Relaxed crystal structures

GdCdGa (P-62m), relaxed in r2SCAN:
{"group": "P-62m", "cell": {"a": 7.274, "c": 4.412}, "sites": [["Gd", "3f", 0.4228, 0, 0], ["Cd", "3g", 0.7517, 0, 0.5], ["Ga", "1a", 0, 0, 0], ["Ga", "2d", "1/3", "2/3", 0.5]]}

GdZnGa (P63mc), relaxed in r2SCAN:
{"group": "P6_3mc", "cell": {"a": 4.412, "c": 7.264}, "sites": [["Gd", "2a", 0, 0, 0.25], ["Zn", "2b", "1/3", "2/3", 0.034], ["Ga", "2b", "1/3", "2/3", 0.4695]]}

SrGaGe (P63mc), relaxed in r2SCAN:
{"group": "P6_3mc", "cell": {"a": 4.232, "c": 9.661}, "sites": [["Sr", "2a", 0, 0, 0.25], ["Ga", "2b", "1/3", "2/3", 0.0297], ["Ge", "2b", "1/3", "2/3", 0.4715]]}

CaGaSi (P63/mmc), relaxed in r2SCAN:
{"group": "P6_3/mmc", "cell": {"a": 4.104, "c": 17.702}, "sites": [["Ca", "2a", 0, 0, 0], ["Ca", "2b", 0, 0, 0.25], ["Ga", "4f", "1/3", "2/3", 0.1393], ["Si", "4f", "1/3", "2/3", 0.6151]]}

CaGaN (P4/nmm), relaxed in r2SCAN:
{"group": "P4/nmm", "origin": 2, "cell": {"a": 3.562, "c": 7.503}, "sites": [["Ca", "2c", 0.25, 0.25, 0.6488], ["Ga", "2c", 0.25, 0.25, 0.0822], ["N", "2c", 0.25, 0.25, 0.3277]]}

LaZnGa (P63mc), relaxed in r2SCAN:
{"group": "P6_3mc", "cell": {"a": 4.539, "c": 7.787}, "sites": [["La", "2a", 0, 0, 0.25], ["Zn", "2b", "1/3", "2/3", 0.0289], ["Ga", "2b", "1/3", "2/3", 0.4677]]}

GdGaAl (P63/mmc), relaxed in r2SCAN:
{"group": "P6_3/mmc", "cell": {"a": 4.269, "c": 8.303}, "sites": [["Gd", "2a", 0, 0, 0], ["Ga", "2c", "1/3", "2/3", 0.25], ["Al", "2d", "1/3", "2/3", 0.75]]}

LuGaAl (P-6m2), relaxed in r2SCAN:
{"group": "P-6m2", "cell": {"a": 4.382, "c": 3.434}, "sites": [["Lu", "1a", 0, 0, 0], ["Al", "1d", "1/3", "2/3", 0.5], ["Ga", "1f", "2/3", "1/3", 0.5]]}

GdGaAl (Pnma), relaxed in r2SCAN:
{"group": "Pnma", "cell": {"a": 7.17, "b": 4.254, "c": 8.182}, "sites": [["Gd", "4c", 0.0081, 0.25, 0.6824], ["Al", "4c", 0.1676, 0.25, 0.074], ["Ga", "4c", 0.292, 0.25, 0.3954]]}

GdGaAl (P63/mmc), relaxed in r2SCAN:
{"group": "P6_3/mmc", "cell": {"a": 4.286, "c": 16.342}, "sites": [["Gd", "2a", 0, 0, 0], ["Gd", "2b", 0, 0, 0.25], ["Al", "4f", "1/3", "2/3", 0.1313], ["Ga", "4f", "1/3", "2/3", 0.6189]]}

GdGaAl (Imm2), relaxed in r2SCAN:
{"group": "Imm2", "cell": {"a": 4.319, "b": 7.225, "c": 8.018}, "sites": [["Gd", "2a", 0, 0, 0.69], ["Gd", "2b", 0, 0.5, 0.8103], ["Al", "4d", 0, 0.1899, 0.086], ["Ga", "4d", 0, 0.3043, 0.4076]]}

GdGaAl (P63/mmc), relaxed in PBE:
{"group": "P6_3/mmc", "cell": {"a": 4.437, "c": 14.947}, "sites": [["Gd", "2a", 0, 0, 0], ["Gd", "2b", 0, 0, 0.25], ["Al", "4f", "1/3", "2/3", 0.134], ["Ga", "4f", "1/3", "2/3", 0.6158]]}
